Relaxed crystal structures

Ga4SbP3 (P-43m), relaxed in HSE06:
{"group": "P-43m", "cell": {"a": 5.635}, "sites": [["Ga", "4e", 0.2621, 0.2621, 0.2621], ["Sb", "1a", 0, 0, 0], ["P", "3c", 0, 0.5, 0.5]]}

In4AsP3 (P-43m), relaxed in HSE06:
{"group": "P-43m", "cell": {"a": 5.953}, "sites": [["In", "4e", 0.254, 0.254, 0.254], ["As", "1a", 0, 0, 0], ["P", "3c", 0, 0.5, 0.5]]}

Al4AsP3 (P-43m), relaxed in HSE06:
{"group": "P-43m", "cell": {"a": 5.526}, "sites": [["Al", "4e", 0.2542, 0.2542, 0.2542], ["As", "1a", 0, 0, 0], ["P", "3c", 0, 0.5, 0.5]]}

Al4SbP3 (P-43m), relaxed in HSE06:
{"group": "P-43m", "cell": {"a": 5.648}, "sites": [["Al", "4e", 0.2629, 0.2629, 0.2629], ["Sb", "1a", 0, 0, 0], ["P", "3c", 0, 0.5, 0.5]]}
